Relaxed structures from a DFT study of interstitial H in amorphous In-Ga-Zn oxide (In:Ga:Zn = 1:1:4)

They can include metastable forms and reference structures, such as a clean host or a free molecule. Learned potentials proposed many of the starting structures, and made any amorphous part.

A periodic cell (Ga12HIn12O84Zn48, charge +1), relaxed in r2SCAN:
157
Lattice="12.4919 0 0 0 12.4919 0 0 0 12.4919" pbc="T T T"
O 1.875 0.371 0.136
Ga 2.487 2.123 0.129
Zn 0.59 7.069 0.097
O 2.921 4.609 0.209
Zn 5.378 10.822 0.192
O 9.63 6.044 0.344
O 5.567 0.257 0.416
Zn 3.87 6.348 0.392
In 7.442 6.278 0.41
O 5.405 7.443 0.391
O 6.385 4.504 0.51
O 11.23 0.672 0.689
O 8.508 2.149 0.813
O 9.627 9.129 0.996
Zn 2.648 11.393 1.177
O 8.244 11.797 1.188
Zn 11.589 9.69 1.405
Zn 0.378 0.292 1.549
Ga 7.341 3.325 1.583
O 3.261 2.41 1.833
O 0.818 10.846 1.786
In 9.626 0.741 1.968
Zn 4.896 1.118 2.013
Ga 3.084 4.247 2.007
Zn 10.158 5.345 2.052
O 0.388 6.905 2.06
O 5.558 10.185 2.064
O 7.349 7.362 2.196
Zn 5.577 8.226 2.152
O 3.867 5.957 2.403
Ga 8.88 8.36 2.503
O 8.342 4.507 2.604
O 6.101 2.48 2.695
Zn 7.212 11.107 2.663
O 3.493 12.348 2.701
O 0.687 1.486 3.106
O 10.695 11.848 3.124
O 1.748 4.5 3.242
In 2.06 6.801 3.191
O 9.81 6.952 3.158
Zn 4.088 10.58 3.242
O 11.675 9.203 3.331
O 2.437 8.988 3.435
Ga 0.874 9.979 3.444
Zn 0.149 3.336 3.462
O 11.046 4.357 3.474
Zn 11.63 7.242 3.591
O 8.342 9.759 3.611
Zn 2.606 1.391 3.679
Zn 7.739 5.982 3.735
O 9.08 1.731 3.76
Zn 12.082 0.204 4.115
Zn 9.321 3.592 4.09
O 5.119 8.265 4.112
O 6.53 12.32 4.125
Zn 4.815 6.316 4.249
Zn 10.183 10.348 4.159
Ga 5.762 3.264 4.354
O 6.121 5.032 4.493
O 3.955 2.917 4.691
Ga 7.814 0.988 4.839
Zn 6.86 8.945 4.843
O 0.709 11.133 4.82
O 2.981 6.393 5.028
Zn 2.397 4.275 5.117
O 7.711 7.322 5.081
Zn 3.555 8.841 5.166
O 3.957 10.852 5.19
O 0.395 3.637 5.492
O 11.768 6.932 5.527
O 6.916 2.432 5.572
Ga 5.606 11.624 5.596
O 2.283 1.08 5.686
O 9.151 4.755 5.73
O 11.713 0.639 5.925
In 11.253 4.888 5.945
Zn 2.256 11.637 5.895
O 8.745 0.046 6.14
O 10.411 9.941 6.083
O 6.716 10.293 6.197
Zn 0.627 1.923 6.362
Zn 3.865 1.929 6.396
Ga 10.965 8.206 6.626
Zn 11.898 11.19 6.633
O 2.563 8.436 6.694
In 7.98 6.359 6.784
Zn 8.552 10.703 6.808
O 5.103 0.355 6.889
Ga 10.173 0.911 6.937
Zn 8.162 3.33 6.965
O 2.653 4.667 6.987
Ga 2.738 6.577 6.966
O 10.104 2.709 7.178
H 5.597 10.217 7.481
O 1.189 11.188 7.519
O 9.619 7.408 7.559
O 6.968 4.774 7.736
O 4.376 6.472 7.87
Zn 4.964 4.582 7.975
O 4.557 2.644 8.128
O 11.902 4.933 8.063
O 12.012 8.561 8.134
O 4.841 10.05 8.095
Ga 6.002 1.395 8.231
Zn 1.253 4.149 8.174
O 10.88 12.247 8.212
O 7.696 1.943 8.334
O 0.6 2.183 8.341
In 1.509 9.204 8.27
Zn 5.236 8.165 8.42
O 7.092 7.509 8.462
Zn 4.07 11.751 8.553
Zn 0.666 0.202 8.737
Zn 11.275 3.107 8.67
O 1.707 6.935 8.719
O 8.36 10.389 8.705
In 12.098 6.701 9.25
O 2.73 0.354 9.381
In 8.889 8.442 9.352
O 5.647 0.038 9.508
Zn 3.028 2.388 9.523
In 7.121 5.709 9.701
Zn 9.845 11.593 9.654
O 2.326 4.268 9.803
In 3.343 6.214 9.948
Zn 7.147 11.358 9.924
O 5.167 5.053 10.141
O 4.383 8.115 10.201
O 1.519 9.869 10.238
In 8.482 2.358 10.271
O 8.652 4.481 10.326
O 10.29 7.157 10.254
O 10.601 2.604 10.378
O 0.028 12.12 10.543
O 8.532 0.162 10.735
O 10.055 10.017 10.817
Zn 12.087 10.146 10.899
Zn 2.077 11.753 10.936
Zn 5.125 0.922 11.143
Zn 10.232 5.238 11.119
O 7.593 7.311 11.072
O 6.6 2.253 11.154
O 12.277 5.71 11.215
O 3.815 2.312 11.349
Zn 5.973 8.434 11.272
Zn 2.924 8.943 11.291
In 11.892 1.421 11.427
Zn 5.323 3.703 11.545
Zn 1.285 4.514 11.469
O 6.828 10.193 11.504
O 2.401 7.136 11.805
O 0.837 2.766 12.102
Zn 10.306 7.871 12.085
O 3.498 10.581 12.143
O 12.11 8.739 12.289
Zn 8.739 10.485 12.284
Zn 7.468 0.719 12.427

A periodic cell (Ga12HIn12O84Zn48, charge +1), relaxed in HSE06:
157
Lattice="12.4919 0 0 0 12.4919 0 0 0 12.4919" pbc="T T T"
Ga 2.479 2.124 0.11
Zn 0.582 7.067 0.101
O 1.885 0.37 0.153
O 2.884 4.631 0.2
Zn 5.378 10.838 0.184
O 9.61 6.058 0.344
O 5.588 0.268 0.4
In 7.428 6.288 0.416
Zn 3.832 6.382 0.4
O 5.39 7.451 0.4
O 6.407 4.508 0.507
O 11.244 0.717 0.708
O 8.515 2.153 0.827
O 9.611 9.125 0.998
Zn 2.632 11.373 1.199
O 8.279 11.812 1.188
Zn 11.577 9.689 1.402
Zn 0.387 0.302 1.555
Ga 7.352 3.33 1.586
O 3.25 2.438 1.804
O 0.811 10.847 1.809
Zn 4.877 1.181 1.944
In 9.64 0.756 1.974
Ga 3.05 4.265 1.984
Zn 10.14 5.344 2.053
O 0.346 6.838 2.056
O 5.617 10.209 2.053
O 7.336 7.364 2.191
Zn 5.564 8.247 2.151
O 3.812 5.969 2.394
Ga 8.871 8.346 2.498
O 8.339 4.502 2.617
O 6.104 2.483 2.683
Zn 7.283 11.107 2.669
O 3.498 12.4 2.676
O 0.687 1.482 3.124
O 10.688 11.861 3.133
O 1.744 4.479 3.249
In 2.003 6.76 3.207
O 9.782 6.942 3.165
O 11.644 9.196 3.316
Zn 4.326 10.808 3.292
Zn 0.14 3.335 3.474
O 11.037 4.345 3.471
O 2.312 8.871 3.476
Ga 0.846 9.955 3.452
Zn 11.601 7.238 3.58
O 8.348 9.733 3.622
Zn 2.607 1.421 3.685
Zn 7.702 5.977 3.726
O 9.063 1.724 3.759
Zn 12.088 0.189 4.128
Zn 9.324 3.588 4.095
O 5.1 8.28 4.093
Zn 4.78 6.332 4.231
Zn 10.185 10.347 4.157
O 6.535 12.28 4.159
Ga 5.753 3.259 4.337
O 6.073 5.027 4.443
O 3.954 2.896 4.687
Ga 7.806 0.985 4.842
Zn 6.847 8.924 4.847
O 0.702 11.112 4.822
O 2.958 6.37 5.032
Zn 2.404 4.275 5.126
O 7.65 7.284 5.1
Zn 3.493 8.868 5.094
O 3.98 10.87 5.189
O 0.385 3.648 5.504
O 11.756 6.927 5.52
O 6.912 2.437 5.553
O 2.283 1.08 5.697
Ga 5.641 11.605 5.663
O 9.17 4.751 5.75
O 11.713 0.634 5.934
Zn 2.242 11.642 5.883
In 11.258 4.896 5.95
O 8.734 0.048 6.146
O 10.423 9.935 6.083
O 6.737 10.263 6.221
Zn 0.62 1.925 6.361
Zn 3.875 1.917 6.396
Ga 10.972 8.203 6.62
O 2.627 8.443 6.713
Zn 11.898 11.194 6.657
In 7.998 6.351 6.79
Zn 8.576 10.697 6.819
O 5.116 0.353 6.909
Ga 10.17 0.898 6.937
Zn 8.163 3.327 6.965
O 2.665 4.666 6.993
Ga 2.759 6.578 6.96
O 10.098 2.687 7.184
O 9.611 7.43 7.541
H 5.638 10.205 7.519
O 1.201 11.178 7.521
O 6.978 4.78 7.733
O 4.38 6.464 7.879
Zn 4.975 4.58 7.982
O 4.56 2.638 8.131
O 11.898 4.936 8.065
O 12.032 8.536 8.118
O 4.882 10.052 8.127
Ga 6 1.4 8.248
Zn 1.255 4.162 8.166
O 10.861 12.223 8.202
O 7.687 1.949 8.335
O 0.616 2.182 8.338
In 1.515 9.19 8.251
Zn 5.24 8.152 8.421
O 7.106 7.491 8.474
Zn 4.094 11.748 8.583
Zn 0.709 0.2 8.749
Zn 11.285 3.092 8.659
O 1.71 6.931 8.705
O 8.363 10.371 8.716
In 12.108 6.695 9.246
In 8.886 8.432 9.334
O 2.744 0.347 9.403
O 5.662 0.047 9.519
Zn 3.033 2.4 9.529
In 7.127 5.698 9.699
Zn 9.837 11.587 9.659
O 2.33 4.284 9.796
In 3.342 6.216 9.936
Zn 7.149 11.348 9.933
O 5.176 5.064 10.138
O 10.294 7.176 10.233
O 4.385 8.101 10.201
O 1.523 9.866 10.211
In 8.487 2.358 10.25
O 8.666 4.476 10.292
O 10.592 2.548 10.35
O 0.036 12.128 10.548
O 8.525 0.164 10.728
O 10.065 10.02 10.825
Zn 12.097 10.14 10.89
Zn 2.078 11.75 10.955
Zn 5.144 0.952 11.141
O 6.621 2.272 11.145
Zn 10.207 5.276 11.116
O 7.585 7.284 11.077
O 12.265 5.719 11.198
Zn 5.975 8.416 11.275
Zn 2.924 8.946 11.27
In 11.88 1.413 11.427
O 3.822 2.326 11.353
Zn 5.345 3.717 11.538
Zn 1.27 4.513 11.451
O 6.823 10.183 11.507
O 2.387 7.142 11.783
O 0.841 2.748 12.052
Zn 10.298 7.89 12.071
O 3.493 10.57 12.164
O 12.107 8.743 12.294
Zn 8.734 10.482 12.284
Zn 7.495 0.729 12.426

A periodic cell (Ga12HIn12O84Zn48, charge +1), relaxed in r2SCAN:
157
Lattice="12.4919 0 0 0 12.4919 0 0 0 12.4919" pbc="T T T"
O 3.147 4.651 0.115
Zn 0.626 6.931 0.089
O 1.821 0.316 0.202
Ga 2.539 2.014 0.157
Zn 5.434 10.861 0.186
O 9.63 5.86 0.276
In 7.451 6.343 0.327
O 5.435 7.552 0.325
O 5.712 0.284 0.427
Zn 3.924 6.436 0.375
O 6.408 4.584 0.497
O 11.264 0.863 0.736
O 8.543 2.209 0.867
O 9.633 9.002 0.921
O 8.464 11.816 1.052
Zn 11.621 9.591 1.323
Zn 2.732 11.347 1.293
Zn 0.318 0.205 1.61
Ga 7.344 3.391 1.565
O 3.314 2.4 1.81
O 0.836 10.792 1.78
Ga 3.149 4.235 1.919
In 9.66 0.814 2.032
Zn 5.018 1.143 2.015
O 0.265 6.675 1.999
Zn 10.161 5.255 2.053
Zn 5.557 8.325 2.096
O 5.668 10.258 2.054
O 7.334 7.361 2.15
O 3.83 5.965 2.359
Ga 8.896 8.311 2.48
Zn 7.416 11.116 2.492
O 6.058 2.625 2.658
O 8.355 4.486 2.659
O 3.568 12.402 2.714
O 9.817 6.885 3.083
O 10.761 11.891 3.127
O 0.694 1.435 3.16
O 1.795 4.397 3.174
In 1.941 6.636 3.169
O 11.593 9.18 3.242
Zn 0.173 3.303 3.447
O 2.161 8.72 3.416
Ga 0.804 9.92 3.437
O 11.038 4.284 3.536
Zn 11.609 7.234 3.545
O 8.39 9.741 3.545
Zn 4.864 11.258 3.582
Zn 2.638 1.416 3.66
Zn 7.677 5.976 3.679
O 6.533 12.353 3.737
O 9.041 1.674 3.852
O 5.06 8.23 4.015
Zn 9.271 3.533 4.147
Zn 10.192 10.366 4.112
Zn 12.091 0.208 4.225
Zn 4.758 6.312 4.168
Ga 5.742 3.289 4.36
O 6.082 5.061 4.525
O 3.95 2.859 4.708
Zn 6.805 8.888 4.663
Ga 7.632 0.882 4.782
O 0.641 11.052 4.843
Zn 3.415 8.879 4.902
O 2.938 6.273 4.992
O 7.788 7.336 4.999
Zn 2.461 4.225 5.124
O 3.888 10.803 5.225
O 6.872 2.403 5.54
O 0.457 3.652 5.496
O 11.776 6.951 5.481
O 2.236 1.047 5.691
O 9.17 4.697 5.79
In 11.279 4.916 5.865
Zn 2.196 11.612 5.871
O 10.394 9.909 6.043
O 11.646 0.562 6.072
O 6.672 10.098 6.105
O 8.611 12.438 6.069
Zn 0.584 1.913 6.334
Zn 3.901 1.771 6.363
O 2.483 8.447 6.532
Ga 10.972 8.194 6.615
Ga 5.175 10.974 6.564
In 7.953 6.362 6.715
Zn 8.438 10.562 6.654
Zn 11.878 11.107 6.653
O 5.161 0.296 6.877
Ga 9.987 0.832 6.897
Zn 8.085 3.319 6.946
Ga 2.779 6.628 6.888
O 2.804 4.675 7.018
O 10.016 2.584 7.313
O 9.632 7.36 7.527
O 6.861 4.8 7.637
O 1.135 11.246 7.561
Zn 4.847 4.592 7.826
O 4.389 6.599 7.839
O 11.953 4.944 7.986
O 4.429 10.135 8.045
O 4.531 2.587 8.113
Zn 1.315 4.159 8.115
O 12.042 8.604 8.12
Ga 5.955 1.32 8.224
In 1.592 9.236 8.207
O 10.434 11.985 8.209
O 7.624 1.939 8.31
O 0.596 2.241 8.298
Zn 5.238 8.343 8.334
H 9.689 11.312 8.319
O 7.065 7.571 8.377
Zn 11.292 3.144 8.632
O 8.402 10.352 8.601
Zn 0.876 0.336 8.733
O 1.735 7.003 8.68
Zn 4.015 11.649 9.069
In 12.133 6.683 9.21
In 8.898 8.428 9.291
O 2.696 0.388 9.594
Zn 3.135 2.466 9.561
In 7.021 5.774 9.593
O 5.737 12.482 9.578
O 2.369 4.304 9.757
In 3.389 6.305 9.883
Zn 7.433 11.452 9.894
O 8.611 4.596 10.129
O 5.129 5.089 10.123
In 8.445 2.505 10.171
O 10.361 7.239 10.23
O 4.4 8.239 10.156
O 1.414 9.927 10.247
Zn 10.411 12.044 10.257
O 12.324 0.052 10.42
O 10.63 2.965 10.463
O 8.688 0.371 10.685
Zn 12.019 9.678 10.704
O 10.169 10.174 10.79
Zn 10.278 5.053 11.041
O 7.607 7.365 10.987
O 12.335 5.652 11.141
Zn 1.829 11.755 11.05
Zn 5.259 0.984 11.18
O 6.639 2.371 11.192
Zn 6.012 8.537 11.203
Zn 2.932 8.994 11.308
O 3.854 2.279 11.383
Zn 1.451 4.568 11.454
O 6.923 10.27 11.457
In 11.915 1.782 11.559
Zn 5.257 3.79 11.592
O 2.422 7.166 11.762
Zn 10.332 7.628 12.142
O 3.527 10.603 12.169
O 0.974 2.9 12.261
O 12.114 8.56 12.283
Zn 8.809 10.382 12.256
Zn 7.608 0.775 12.406

A periodic cell (Ga12HIn12O84Zn48, charge +1), relaxed in HSE06:
157
Lattice="12.4919 0 0 0 12.4919 0 0 0 12.4919" pbc="T T T"
Ga 2.535 2.033 0.145
O 3.106 4.667 0.125
Zn 0.634 6.941 0.091
O 1.828 0.332 0.207
Zn 5.436 10.871 0.19
O 9.611 5.859 0.265
In 7.437 6.34 0.32
O 5.432 7.548 0.331
O 5.717 0.292 0.413
Zn 3.909 6.444 0.378
O 6.423 4.579 0.498
O 11.269 0.909 0.76
O 8.543 2.203 0.886
O 9.618 8.99 0.92
O 8.466 11.821 1.066
Zn 11.601 9.592 1.328
Zn 2.724 11.355 1.294
Zn 0.324 0.225 1.609
Ga 7.344 3.384 1.571
O 3.303 2.419 1.796
O 0.831 10.804 1.786
Ga 3.122 4.248 1.916
In 9.66 0.809 2.035
Zn 4.992 1.166 1.976
O 0.297 6.677 2.009
Zn 10.134 5.247 2.051
O 7.331 7.345 2.14
Zn 5.562 8.333 2.099
O 5.667 10.264 2.055
O 3.812 5.971 2.358
Ga 8.886 8.293 2.471
Zn 7.419 11.108 2.504
O 6.056 2.613 2.652
O 8.35 4.471 2.669
O 3.575 12.418 2.709
O 9.818 6.881 3.069
O 10.753 11.887 3.127
O 0.688 1.437 3.175
O 1.796 4.406 3.188
In 1.952 6.649 3.178
O 11.598 9.177 3.24
O 2.15 8.725 3.431
Ga 0.799 9.925 3.433
Zn 0.174 3.313 3.453
O 11.037 4.284 3.531
Zn 11.606 7.229 3.526
O 8.392 9.716 3.539
Zn 4.873 11.286 3.582
Zn 2.631 1.415 3.665
Zn 7.645 5.962 3.665
O 6.557 12.332 3.767
O 9.053 1.662 3.853
O 5.064 8.229 4.021
Zn 9.286 3.524 4.146
Zn 10.189 10.352 4.105
Zn 12.081 0.2 4.225
Zn 4.747 6.314 4.168
Ga 5.737 3.273 4.349
O 6.056 5.044 4.5
O 3.949 2.853 4.711
Zn 6.817 8.869 4.679
Ga 7.648 0.88 4.786
O 0.64 11.049 4.842
Zn 3.414 8.885 4.906
O 2.93 6.288 4.998
O 7.771 7.299 5.002
Zn 2.461 4.234 5.126
O 3.896 10.806 5.225
O 6.878 2.399 5.524
O 0.444 3.658 5.505
O 11.766 6.943 5.468
O 2.234 1.041 5.697
O 9.194 4.676 5.806
In 11.286 4.925 5.862
Zn 2.192 11.608 5.874
O 10.401 9.9 6.039
O 11.644 0.562 6.075
O 6.687 10.099 6.103
O 8.616 12.443 6.084
Zn 0.583 1.914 6.334
Zn 3.903 1.761 6.359
Ga 10.97 8.185 6.6
O 2.501 8.454 6.558
Ga 5.188 10.968 6.553
Zn 11.884 11.105 6.643
In 7.969 6.337 6.708
Zn 8.441 10.571 6.676
O 5.151 0.286 6.893
Ga 9.996 0.82 6.91
Zn 8.081 3.308 6.948
Ga 2.778 6.634 6.896
O 2.797 4.688 7.012
O 10.003 2.555 7.356
O 9.625 7.355 7.502
O 6.861 4.804 7.627
O 1.133 11.235 7.566
Zn 4.844 4.593 7.821
O 4.382 6.593 7.848
O 11.947 4.954 7.987
O 4.468 10.137 8.04
O 4.528 2.585 8.11
Zn 1.311 4.173 8.111
O 12.044 8.572 8.096
Ga 5.945 1.318 8.226
In 1.563 9.226 8.205
O 10.443 11.967 8.21
O 7.601 1.948 8.314
O 0.606 2.247 8.292
Zn 5.237 8.333 8.334
H 9.716 11.289 8.329
O 7.071 7.547 8.371
Zn 11.299 3.144 8.635
O 8.427 10.329 8.624
Zn 0.884 0.338 8.746
O 1.729 7.003 8.685
Zn 4.037 11.655 9.05
In 12.128 6.682 9.209
In 8.881 8.393 9.257
O 2.707 0.38 9.592
Zn 3.137 2.477 9.562
In 7.019 5.761 9.582
O 5.746 12.488 9.581
O 2.374 4.32 9.749
In 3.389 6.312 9.877
Zn 7.44 11.444 9.905
O 8.609 4.587 10.101
O 5.132 5.104 10.125
In 8.442 2.504 10.151
O 10.361 7.276 10.209
O 4.407 8.232 10.154
O 1.415 9.929 10.237
Zn 10.415 12.06 10.256
O 12.326 0.084 10.429
O 10.625 2.963 10.471
O 8.686 0.386 10.678
Zn 12.032 9.696 10.745
O 10.206 10.228 10.849
Zn 10.261 5.036 11.048
O 7.599 7.334 10.98
O 12.323 5.668 11.132
Zn 1.859 11.764 11.056
Zn 5.269 1.002 11.175
O 6.655 2.379 11.187
Zn 6.019 8.521 11.208
Zn 2.939 9 11.289
O 3.857 2.293 11.38
Zn 1.438 4.572 11.435
O 6.92 10.263 11.462
In 11.902 1.79 11.568
Zn 5.284 3.794 11.577
O 2.426 7.17 11.748
Zn 10.321 7.63 12.128
O 0.971 2.897 12.23
O 3.521 10.61 12.17
O 12.105 8.553 12.3
Zn 8.811 10.388 12.267
Zn 7.62 0.781 12.409

A periodic cell (Ga12HIn12O84Zn48, charge -1), relaxed in r2SCAN:
157
Lattice="12.4919 0 0 0 12.4919 0 0 0 12.4919" pbc="T T T"
Ga 2.462 2.068 0.104
Zn 0.626 7.032 0.067
O 2.757 4.636 0.235
O 2 0.279 0.251
O 9.65 5.903 0.3
Zn 5.453 10.829 0.255
Zn 3.803 6.332 0.418
In 7.46 6.253 0.35
O 5.357 7.415 0.401
O 5.755 0.254 0.492
O 6.416 4.484 0.455
O 11.33 1.066 0.908
O 8.496 2.18 0.895
O 9.606 9.013 0.872
O 8.458 11.792 0.961
Zn 11.604 9.631 1.341
Zn 2.793 11.31 1.348
Zn 0.441 0.292 1.514
Ga 7.324 3.355 1.616
O 3.249 2.369 1.807
O 0.844 10.831 1.782
In 9.639 0.79 2.019
Ga 3.05 4.184 1.99
O 0.305 6.745 1.993
Zn 5.019 1.117 2.057
Zn 10.169 5.27 2.053
O 7.331 7.326 2.145
Zn 5.539 8.277 2.122
O 5.715 10.214 2.124
O 3.821 5.884 2.408
Ga 8.894 8.29 2.41
Zn 7.454 11.123 2.467
O 8.337 4.509 2.648
O 5.987 2.663 2.678
O 3.618 12.359 2.808
O 9.814 6.899 3.1
O 10.694 11.838 3.099
O 0.747 1.446 3.153
In 1.952 6.646 3.201
O 11.628 9.192 3.248
O 1.739 4.414 3.267
Ga 0.843 9.941 3.425
Zn 0.144 3.262 3.5
O 11.045 4.305 3.526
Zn 11.621 7.247 3.521
O 2.2 8.734 3.459
O 8.42 9.715 3.475
O 6.576 12.441 3.648
Zn 2.658 1.378 3.704
Zn 7.683 5.989 3.714
Zn 4.948 11.245 3.675
O 9.033 1.718 3.813
Zn 12.102 0.163 4.091
Zn 9.289 3.56 4.137
O 5.087 8.216 4.059
Zn 10.184 10.325 4.116
Zn 4.757 6.301 4.224
Ga 5.724 3.291 4.394
O 6.094 5.055 4.561
Zn 6.861 8.927 4.659
Ga 7.682 0.883 4.78
O 3.942 2.875 4.764
O 0.709 11.098 4.804
O 2.935 6.3 5.04
O 7.734 7.335 5.049
Zn 3.448 8.877 4.963
Zn 2.432 4.24 5.175
O 3.988 10.781 5.365
O 6.855 2.373 5.549
O 0.431 3.654 5.529
O 11.81 6.976 5.457
O 2.282 1.036 5.718
O 6.907 10.459 5.748
O 9.18 4.742 5.751
O 11.642 0.706 5.862
In 11.288 4.948 5.878
Zn 2.222 11.596 5.939
O 10.426 9.947 6.04
O 8.706 0.064 6.098
Zn 0.626 1.888 6.342
Zn 3.905 1.799 6.436
Ga 11.042 8.237 6.6
O 2.609 8.479 6.644
Ga 5.396 10.975 6.588
Zn 11.817 11.247 6.643
In 8.016 6.344 6.745
Zn 8.566 10.704 6.726
Ga 10.108 0.948 6.897
Zn 8.033 3.272 6.953
Ga 2.775 6.637 6.954
O 5.032 0.245 7.08
O 2.767 4.675 7.053
O 9.955 2.701 7.336
O 9.675 7.43 7.489
O 1.039 11.293 7.529
O 6.905 4.772 7.673
Zn 4.862 4.557 7.909
O 4.421 6.518 7.853
O 11.954 5.014 7.981
Zn 1.282 4.142 8.137
O 12.088 8.599 8.107
O 4.514 2.6 8.191
O 5.479 10.056 8.157
O 10.82 12.291 8.176
O 7.597 1.855 8.331
O 0.503 2.238 8.282
Zn 5.276 8.186 8.333
In 1.596 9.336 8.281
Ga 5.9 1.311 8.411
O 7.177 7.511 8.417
H 3.219 10.364 8.534
Zn 11.29 3.217 8.627
O 8.374 10.436 8.642
O 1.754 6.997 8.699
Zn 0.517 0.279 8.807
Zn 3.801 11.806 8.833
In 12.156 6.736 9.235
In 8.966 8.45 9.291
Zn 6.649 10.781 9.546
O 2.495 0.532 9.559
Zn 2.982 2.448 9.631
In 7.025 5.773 9.632
Zn 9.707 11.678 9.626
O 5.503 12.434 9.664
O 2.304 4.308 9.804
In 3.333 6.248 9.955
In 8.528 2.502 10.113
O 5.127 5.044 10.136
O 4.387 8.159 10.143
O 10.298 7.093 10.198
O 8.505 4.564 10.315
O 1.406 9.934 10.347
O 10.682 3.113 10.453
O 12.329 12.179 10.627
O 10.012 9.999 10.681
O 9.272 0.648 10.866
Zn 11.99 10.117 10.852
Zn 1.838 11.817 11.037
O 6.677 2.159 11.068
Zn 10.268 5.073 11.059
O 7.561 7.332 11.059
O 12.325 5.738 11.18
Zn 5.14 0.88 11.295
Zn 5.916 8.404 11.301
Zn 2.926 9.015 11.275
In 11.483 1.45 11.423
O 3.884 2.332 11.421
Zn 1.192 4.405 11.449
O 6.814 10.182 11.422
Zn 5.429 3.653 11.48
O 2.424 7.191 11.781
O 0.845 2.58 11.877
Zn 10.343 7.686 12.064
O 12.074 8.677 12.248
Zn 8.726 10.351 12.163
Zn 7.668 0.771 12.3
O 3.596 10.496 12.289

A periodic cell (Ga12HIn12O84Zn48, charge -1), relaxed in HSE06:
157
Lattice="12.4919 0 0 0 12.4919 0 0 0 12.4919" pbc="T T T"
Ga 2.458 2.071 0.093
Zn 0.632 7.037 0.062
O 1.997 0.285 0.249
O 2.746 4.652 0.232
O 9.63 5.894 0.291
Zn 5.46 10.832 0.263
In 7.446 6.252 0.364
Zn 3.788 6.355 0.423
O 5.358 7.416 0.418
O 5.757 0.258 0.477
O 6.438 4.478 0.457
O 11.318 1.048 0.896
O 8.504 2.173 0.917
O 9.597 9.002 0.87
O 8.464 11.789 0.971
Zn 11.602 9.617 1.341
Zn 2.783 11.308 1.342
Zn 0.438 0.301 1.515
Ga 7.331 3.347 1.624
O 3.238 2.388 1.791
O 0.841 10.835 1.788
In 9.643 0.783 2.023
Zn 4.986 1.14 2.013
Ga 3.027 4.199 1.977
O 0.332 6.759 2.002
Zn 10.145 5.264 2.05
O 7.332 7.317 2.149
Zn 5.545 8.291 2.132
O 5.722 10.222 2.132
O 3.801 5.893 2.403
Ga 8.891 8.279 2.407
Zn 7.464 11.117 2.483
O 5.991 2.645 2.67
O 8.336 4.496 2.662
O 3.621 12.374 2.798
O 9.82 6.898 3.087
O 10.688 11.845 3.11
O 0.734 1.45 3.154
In 1.962 6.66 3.207
O 11.631 9.193 3.243
O 1.741 4.424 3.269
Ga 0.838 9.946 3.426
Zn 0.149 3.279 3.5
O 11.048 4.312 3.521
Zn 11.619 7.248 3.511
O 2.189 8.74 3.472
O 8.428 9.695 3.478
Zn 2.645 1.377 3.699
Zn 7.659 5.976 3.713
Zn 4.958 11.279 3.673
O 6.606 12.423 3.678
O 9.051 1.713 3.815
Zn 12.094 0.167 4.105
Zn 9.309 3.559 4.143
O 5.09 8.212 4.067
Zn 10.188 10.318 4.112
Zn 4.745 6.303 4.223
Ga 5.722 3.276 4.379
O 6.069 5.039 4.527
Zn 6.874 8.906 4.673
Ga 7.702 0.89 4.783
O 3.944 2.871 4.761
O 0.703 11.099 4.802
O 2.927 6.31 5.041
Zn 3.447 8.883 4.966
O 7.722 7.3 5.065
Zn 2.437 4.25 5.172
O 3.992 10.784 5.361
O 6.865 2.379 5.533
O 0.425 3.67 5.531
O 11.807 6.983 5.453
O 2.273 1.041 5.713
O 9.215 4.734 5.776
O 6.906 10.431 5.771
O 11.638 0.715 5.874
In 11.304 4.97 5.875
Zn 2.217 11.601 5.931
O 10.439 9.946 6.04
O 8.707 0.069 6.109
Zn 0.62 1.902 6.339
Zn 3.904 1.79 6.424
Ga 11.053 8.243 6.6
Ga 5.394 10.963 6.587
Zn 11.823 11.253 6.644
O 2.607 8.479 6.653
Zn 8.568 10.708 6.733
In 8.046 6.337 6.757
Ga 10.109 0.941 6.911
Zn 8.023 3.269 6.964
O 2.763 4.689 7.048
Ga 2.777 6.642 6.96
O 5.021 0.233 7.076
O 9.928 2.673 7.386
O 9.675 7.453 7.479
O 1.048 11.288 7.53
O 6.91 4.788 7.663
Zn 4.869 4.562 7.912
O 4.417 6.519 7.857
O 11.95 5.025 7.981
Zn 1.281 4.16 8.135
O 12.102 8.584 8.105
O 4.508 2.597 8.179
O 5.474 10.053 8.157
O 10.822 12.275 8.174
O 7.565 1.859 8.335
O 0.505 2.25 8.277
Zn 5.295 8.177 8.348
In 1.596 9.338 8.278
Ga 5.881 1.302 8.396
O 7.199 7.499 8.432
Zn 11.289 3.225 8.627
H 3.23 10.338 8.557
O 8.374 10.426 8.649
O 1.754 6.993 8.702
Zn 0.519 0.286 8.803
Zn 3.792 11.803 8.841
In 12.161 6.734 9.238
In 8.978 8.454 9.276
Zn 6.642 10.776 9.546
O 2.491 0.535 9.563
Zn 2.992 2.454 9.629
In 7.035 5.764 9.631
Zn 9.712 11.675 9.63
O 5.5 12.438 9.658
O 2.31 4.316 9.798
In 3.336 6.254 9.945
In 8.527 2.49 10.092
O 5.136 5.053 10.13
O 4.395 8.146 10.148
O 10.299 7.102 10.181
O 8.521 4.546 10.25
O 1.402 9.941 10.339
O 10.683 3.1 10.457
O 12.316 12.197 10.624
O 10.01 9.995 10.681
Zn 11.987 10.108 10.849
O 9.259 0.652 10.855
Zn 1.81 11.832 11.033
O 6.694 2.171 11.077
Zn 10.253 5.066 11.054
O 7.551 7.293 11.072
O 12.322 5.744 11.172
Zn 5.158 0.901 11.285
Zn 5.922 8.384 11.312
Zn 2.932 9.024 11.261
In 11.481 1.458 11.429
O 3.885 2.338 11.42
Zn 1.193 4.407 11.438
O 6.81 10.168 11.421
Zn 5.443 3.662 11.474
O 2.428 7.195 11.765
O 0.841 2.584 11.885
Zn 10.331 7.68 12.053
O 12.064 8.672 12.248
Zn 8.718 10.344 12.168
Zn 7.682 0.777 12.308
O 3.606 10.478 12.309
